Relaxed structures: Pm-3m SrHg(110) on Fm-3m NiSi2(110)

3 cells of SrHg(110) on 3 of NiSi2(110), with [1-11] along [1-1-2]; the film is strained by −3.8% and −3.8% in the plane and +2.6% along its normal. The learned potential PET-MAD placed the film on the substrate, for up to three pairs of terminations. DFT then relaxed up to 6 Å on each side of the interface, with the rest of the substrate held and the rest of the film rigid, and the same atoms of each slab alone.

The interface (15 Hg, 21 Ni, 42 Si and 15 Sr atoms), relaxed in r2SCAN+rVV10:
93
Lattice="3.8004 5.3745 0 -7.6007 5.3745 0 0 0 40.32" pbc="T T F"
Si -1.896 1.429 7.411
Si -1.895 3.952 7.409
Si 1.905 3.952 7.409
Si -5.696 6.804 7.411
Si -1.896 6.804 7.411
Si -1.895 9.327 7.409
Ni 0.003 0.004 7.521
Ni -3.797 5.379 7.521
Ni 0.003 5.379 7.521
Si 0.003 1.353 9.308
Si -3.799 4.027 9.307
Si 0.002 4.027 9.307
Si -3.798 6.728 9.308
Si 0.003 6.728 9.308
Si -3.799 9.401 9.307
Ni -1.899 2.69 9.459
Ni 1.902 2.69 9.459
Ni -1.899 8.064 9.459
Ni 0 0.001 11.251
Si -5.701 4.046 11.259
Si -1.9 4.046 11.259
Si 1.9 4.046 11.259
Ni -3.801 5.376 11.251
Ni 0 5.376 11.251
Si -5.7 6.704 11.257
Si -1.899 6.704 11.257
Si 1.901 6.704 11.257
Si 0 1.344 13.136
Ni -1.9 2.687 13.136
Ni 1.9 2.687 13.136
Si -3.8 4.031 13.136
Si 0 4.031 13.136
Si -3.8 6.718 13.136
Si 0 6.718 13.136
Ni -1.9 8.062 13.136
Si -3.8 9.405 13.136
Ni 0.006 0.012 15.034
Si -1.901 1.346 15.037
Si -1.899 4.029 15.037
Si 1.912 4.037 15.03
Ni -3.806 5.363 15.033
Ni 0 5.375 15.009
Si -5.694 6.727 15.038
Si -1.912 6.713 15.031
Si -1.906 9.398 15.038
Ni -1.899 2.687 16.881
Si -0.005 4.044 16.943
Si 0.004 6.707 16.944
Ni -1.932 8.044 16.884
Ni -5.669 8.082 16.881
Si 0.027 1.361 16.974
Si -3.827 4.015 16.972
Si -3.819 6.671 16.99
Si -3.78 9.454 16.992
Ni 0.027 0.062 18.814
Si 1.942 4.071 18.806
Ni -3.827 5.315 18.81
Ni 0 5.375 18.759
Si -1.94 6.681 18.814
Si -1.905 1.401 18.888
Si -1.897 3.975 18.885
Si -5.669 6.836 18.895
Si -1.931 9.294 18.9
Sr 0.278 3.204 21.224
Sr -0.259 7.602 21.209
Hg -3.81 8.113 21.196
Hg -2.432 5.041 21.39
Hg 2.455 5.777 21.407
Sr -5.686 5.4 21.625
Hg 0.006 5.418 24.061
Sr -3.1 6.395 24.238
Sr -1.898 2.734 24.298
Sr 3.109 4.441 24.253
Hg 1.223 1.773 24.37
Hg -5.016 3.685 24.379
Hg -1.263 0.939 27.105
Sr 0.637 3.626 27.105
Hg -2.53 4.522 27.105
Sr -5.697 5.418 27.105
Sr -0.629 7.209 27.105
Hg -3.796 8.105 27.105
Sr -1.894 2.732 29.9
Sr 3.173 4.524 29.9
Sr -3.161 6.315 29.9
Hg 1.272 1.839 30.102
Hg -5.062 3.631 30.102
Hg 0.006 5.422 30.102
Hg -1.258 0.942 32.617
Hg -2.524 4.525 32.617
Hg -3.791 8.108 32.617
Sr 0.644 3.628 32.954
Sr -5.69 5.42 32.954
Sr -0.622 7.211 32.954

The strained slab of Pm-3m SrHg(110) alone (15 Hg and 15 Sr atoms), relaxed in r2SCAN+rVV10:
30
Lattice="3.8004 5.3745 0 -7.6007 5.3745 0 0 0 25.6" pbc="T T F"
Sr 0.634 3.644 6.946
Sr -5.702 5.434 6.947
Sr -0.633 7.227 6.948
Hg -1.266 0.957 7.347
Hg -2.533 4.54 7.347
Hg -3.8 8.12 7.348
Hg 1.265 1.852 9.823
Hg -5.07 3.643 9.826
Hg -0.002 5.434 9.825
Sr -1.903 2.747 10.02
Sr 3.165 4.539 10.02
Sr -3.17 6.33 10.021
Hg -1.271 0.954 12.794
Sr 0.629 3.641 12.794
Hg -2.538 4.537 12.794
Sr -5.705 5.433 12.794
Sr -0.638 7.224 12.794
Hg -3.805 8.12 12.794
Sr -1.903 2.747 15.589
Sr 3.165 4.539 15.589
Sr -3.169 6.33 15.589
Hg 1.264 1.855 15.791
Hg -5.07 3.646 15.791
Hg -0.003 5.438 15.791
Hg -1.266 0.957 18.306
Hg -2.533 4.54 18.306
Hg -3.799 8.123 18.306
Sr 0.636 3.644 18.643
Sr -5.698 5.435 18.643
Sr -0.631 7.227 18.643
